Relaxed structures: P3121 GeO2(10-10) on Pca21 Bi2MoO6(120)

4 cells of GeO2(10-10) on 1 of Bi2MoO6(120), with [0001] along [001]; the film is strained by −0.9% and −3.1% in the plane and +2.1% along its normal. The learned potential PET-MAD placed the film on the substrate, for up to three pairs of terminations. DFT then relaxed up to 6 Å on each side of the interface, with the rest of the substrate held and the rest of the film rigid, and the same atoms of each slab alone.

The interface (Bi32Ge60Mo16O216), relaxed in r2SCAN+rVV10:
324
Lattice="5.4732 0 0 0 19.5393 0 0 0 53.76" pbc="T T F"
O 0.156 5.179 6.518
O 3.651 7.038 7.063
Mo 5.077 6.279 7.701
O 0.628 7.691 8.216
O 0.793 13.963 8.376
Bi 0.195 2.268 8.511
O 1.781 5.245 8.691
Bi 2.814 11.96 8.688
O 3.595 3.028 8.779
O 1.574 0.433 8.877
O 4.085 10.295 8.945
O 1.47 10.358 8.858
O 4.472 0.548 8.997
Bi 2.615 8.443 8.978
Bi 0.206 18.336 9.236
O 4.462 5.443 9.254
O 4.035 15.301 9.291
Mo 2.772 4.371 9.768
Mo 5.345 14.275 9.812
O 1.313 3.134 10.308
O 4.475 12.756 10.391
Bi 2.801 0.66 10.625
Bi 5.444 10.233 10.64
O 1.829 12.81 10.566
O 1.622 18.218 10.945
O 1.533 8.384 10.964
O 4.279 8.361 11.027
O 4.364 18.231 10.987
O 0.659 15.278 11.105
O 2.785 5.421 11.248
O 4.126 3.127 11.264
Bi 0.1 6.636 11.524
O 0.519 1.037 11.562
O 3.263 10.809 11.62
Bi 2.857 16.432 11.556
Mo 2.788 12.482 12.081
Mo 0.075 2.747 12.209
O 3.452 14.115 12.589
O 0.578 4.409 12.763
Bi 2.802 8.713 12.766
Bi 0.033 18.65 12.823
O 0.512 9.777 13.164
O 1.467 12.21 13.201
O 3.339 19.484 13.206
O 2.032 2.37 13.271
O 1.545 6.947 13.289
O 4.35 16.717 13.303
O 4.282 6.89 13.373
O 1.613 16.672 13.368
Bi 2.755 5.149 13.649
O 4.769 2.103 13.666
Bi 0.076 14.911 13.667
O 4.203 11.834 13.757
Mo 2.839 1.269 14.409
Mo 0.102 11.001 14.498
O 1.467 0.436 15.15
O 2.032 10.167 15.241
Bi 2.813 16.898 15.241
Bi 0.018 7.121 15.258
O 1.545 5.38 15.534
O 4.35 15.137 15.539
O 4.282 5.323 15.618
O 4.769 9.899 15.636
O 1.613 15.092 15.604
O 4.203 0.06 15.706
O 3.249 2.493 15.743
O 0.602 12.325 15.701
O 3.249 7.827 16.047
O 0.602 17.612 15.974
Bi 0.018 3.487 16.104
Bi 2.813 13.271 16.091
Mo 2.839 9.52 16.686
Mo 0.102 19.221 16.755
Bi 2.755 5.715 17.337
O 0.512 1.376 17.394
Bi 0.076 15.471 17.35
O 3.339 11.13 17.468
O 0.512 6.71 17.698
O 1.467 9.142 17.735
O 3.339 16.417 17.74
O 1.545 3.879 17.824
O 4.35 13.649 17.837
O 2.032 18.842 17.805
O 4.282 3.823 17.907
O 1.613 13.605 17.902
Bi 2.755 2.081 18.183
Bi 0.076 11.844 18.201
O 4.769 18.575 18.201
O 4.203 8.766 18.291
Mo 2.839 17.741 18.943
Mo 0.102 7.933 19.032
O 1.467 16.908 19.684
Bi 0.018 4.054 19.792
O 2.032 7.099 19.775
Bi 2.813 13.831 19.775
O 1.545 2.312 20.068
O 4.77 6.785 20.105
O 4.35 12.069 20.073
O 4.263 2.294 20.163
O 1.566 12.095 20.186
O 4.209 16.382 20.198
O 0.576 9.216 20.322
O 3.301 18.915 20.262
Bi 0.003 0.469 20.626
O 3.195 4.798 20.688
Bi 2.716 10.225 20.772
O 0.826 14.689 20.997
Mo 2.848 6.499 21.231
Mo 0.023 16.264 21.383
O 3.464 8.192 21.826
O 0.484 17.949 21.804
Bi 2.749 2.607 21.9
Bi 0.135 12.338 21.967
O 0.623 3.812 22.092
O 3.356 13.557 22.311
O 1.468 0.838 22.411
O 4.223 0.757 22.413
O 1.514 6.338 22.368
O 1.524 10.555 22.533
O 4.294 10.621 22.622
O 4.326 5.934 22.774
Bi 5.399 8.752 22.757
Bi 2.724 18.505 22.809
O 4.535 15.983 22.889
O 1.755 16.103 23.229
Mo 0.076 4.866 23.485
Mo 2.635 14.526 23.663
O 2.114 4.449 24.067
O 4.579 3.58 24.165
O 1.322 13.513 24.183
Bi 5.471 0.784 24.288
O 4.22 18.464 24.506
O 1.341 18.572 24.549
O 4.058 8.741 24.569
Bi 3.174 10.658 24.738
Bi 0.058 16.839 24.807
O 2.627 1.839 25.021
O 0.254 5.885 25.093
O 3.648 14.733 25.051
Mo 2.648 3.518 25.509
Bi 2.934 7.103 25.54
O 1.68 9.101 25.766
O 4.839 10.935 26.054
O 1.188 3.869 26.465
O 3.953 4.309 26.467
O 4.895 1.197 26.626
Ge 0.6 10.025 26.838
Ge 0.012 5.443 26.895
O 4.322 6.834 27.101
O 1.772 11.283 27.339
O 1.589 6.49 27.375
O 1.889 16.281 27.477
O 4.716 16.845 27.526
Ge 0.554 0.934 27.786
O 2.174 1.516 27.831
O 0.067 9.19 28.291
Ge 3.204 16.898 28.438
Ge 0.472 15.973 28.462
O 0.064 4.699 28.557
O 5.46 14.306 28.579
O 2.7 8.707 28.754
O 2.686 13.494 28.807
Ge 2.158 7.043 28.942
Ge 2.255 11.793 28.912
O 2.913 18.542 28.917
O 2.859 3.983 29.035
O 0.189 19.262 28.968
Ge 2.461 2.372 29.352
Ge 4.187 9.4 29.373
O 3.745 11.094 29.494
Ge 4.029 14.194 29.625
Ge 4.24 4.89 29.656
O 3.609 15.902 29.835
O 3.491 6.422 29.917
Ge 4.135 19.367 29.853
O 0.938 16.625 30.023
O 0.868 2.139 30.05
O 0.813 6.855 30.06
O 0.978 11.601 30.099
O 3.69 1.469 30.209
O 4.639 8.938 31.004
O 4.557 13.583 31.15
O 4.629 4.175 31.222
O 4.548 18.542 31.307
Ge 0.456 7.837 31.44
Ge 0.528 12.62 31.429
Ge 0.507 17.538 31.443
Ge 0.413 3.017 31.504
O 1.905 3.855 31.835
O 1.869 8.791 31.824
O 1.847 13.709 31.801
O 1.862 18.577 31.8
O 0.061 1.871 32.776
O 0.061 6.756 32.776
O 0.061 11.641 32.776
O 0.061 16.526 32.776
O 2.805 1.293 33.146
O 2.805 6.178 33.146
O 2.805 11.063 33.146
O 2.805 15.948 33.146
Ge 2.337 4.521 33.373
Ge 2.337 9.405 33.373
Ge 2.337 14.29 33.373
Ge 2.337 19.175 33.373
Ge 4.187 2.083 33.865
Ge 4.187 6.968 33.865
Ge 4.187 11.852 33.865
Ge 4.187 16.737 33.865
O 3.73 3.744 34.088
O 3.73 8.629 34.088
O 3.73 13.514 34.088
O 3.73 18.399 34.088
O 0.976 4.302 34.452
O 0.976 9.186 34.452
O 0.976 14.071 34.452
O 0.976 18.956 34.452
O 4.641 1.459 35.422
O 4.641 6.344 35.422
O 4.641 11.229 35.422
O 4.641 16.114 35.422
Ge 0.529 0.433 35.793
Ge 0.529 5.318 35.793
Ge 0.529 10.203 35.793
Ge 0.529 15.088 35.793
O 1.892 1.463 36.163
O 1.892 6.348 36.163
O 1.892 11.232 36.163
O 1.892 16.117 36.163
O 0.061 4.314 37.132
O 0.061 9.199 37.132
O 0.061 14.083 37.132
O 0.061 18.968 37.132
O 2.805 3.736 37.502
O 2.805 8.62 37.502
O 2.805 13.505 37.502
O 2.805 18.39 37.502
Ge 2.337 2.078 37.729
Ge 2.337 6.963 37.729
Ge 2.337 11.848 37.729
Ge 2.337 16.733 37.729
Ge 4.187 4.525 38.222
Ge 4.187 9.41 38.222
Ge 4.187 14.295 38.222
Ge 4.187 19.18 38.222
O 3.73 1.302 38.444
O 3.73 6.187 38.444
O 3.73 11.072 38.444
O 3.73 15.957 38.444
O 0.976 1.859 38.809
O 0.976 6.744 38.809
O 0.976 11.629 38.809
O 0.976 16.514 38.809
O 4.641 3.902 39.778
O 4.641 8.787 39.778
O 4.641 13.672 39.778
O 4.641 18.556 39.778
Ge 0.529 2.876 40.149
Ge 0.529 7.761 40.149
Ge 0.529 12.645 40.149
Ge 0.529 17.53 40.149
O 1.892 3.905 40.519
O 1.892 8.79 40.519
O 1.892 13.675 40.519
O 1.892 18.56 40.519
O 0.061 1.871 41.488
O 0.061 6.756 41.488
O 0.061 11.641 41.488
O 0.061 16.526 41.488
O 2.805 1.293 41.859
O 2.805 6.178 41.859
O 2.805 11.063 41.859
O 2.805 15.948 41.859
Ge 2.337 4.521 42.085
Ge 2.337 9.405 42.085
Ge 2.337 14.29 42.085
Ge 2.337 19.175 42.085
Ge 4.205 2.074 42.576
Ge 4.205 6.958 42.576
Ge 4.205 11.843 42.576
Ge 4.205 16.728 42.576
O 3.755 3.74 42.756
O 3.755 8.625 42.756
O 3.755 13.51 42.756
O 3.755 18.395 42.756
O 1.04 4.265 43.266
O 1.04 9.149 43.266
O 1.04 14.034 43.266
O 1.04 18.919 43.266
O 4.84 1.53 44.076
O 4.84 6.415 44.076
O 4.84 11.3 44.076
O 4.84 16.185 44.076
Ge 0.525 0.35 44.667
Ge 0.525 5.235 44.667
Ge 0.525 10.12 44.667
Ge 0.525 15.004 44.667
O 2.401 0.979 44.83
O 2.401 5.864 44.83
O 2.401 10.749 44.83
O 2.401 15.633 44.83
O 4.866 4.019 45.406
O 4.866 8.904 45.406
O 4.866 13.788 45.406
O 4.866 18.673 45.406
Ge 3.469 4.81 45.945
Ge 3.469 9.695 45.945
Ge 3.469 14.58 45.945
Ge 3.469 19.465 45.945
O 0.451 1.262 46.343
O 2.176 3.679 46.329
O 0.451 6.146 46.343
O 2.176 8.564 46.329
O 0.451 11.031 46.343
O 2.176 13.449 46.329
O 0.451 15.916 46.343
O 2.176 18.334 46.329
Ge 1.994 1.983 46.382
Ge 1.994 6.868 46.382
Ge 1.994 11.752 46.382
Ge 1.994 16.637 46.382
O 3.301 1.145 47.22
O 3.301 6.03 47.22
O 3.301 10.915 47.22
O 3.301 15.799 47.22
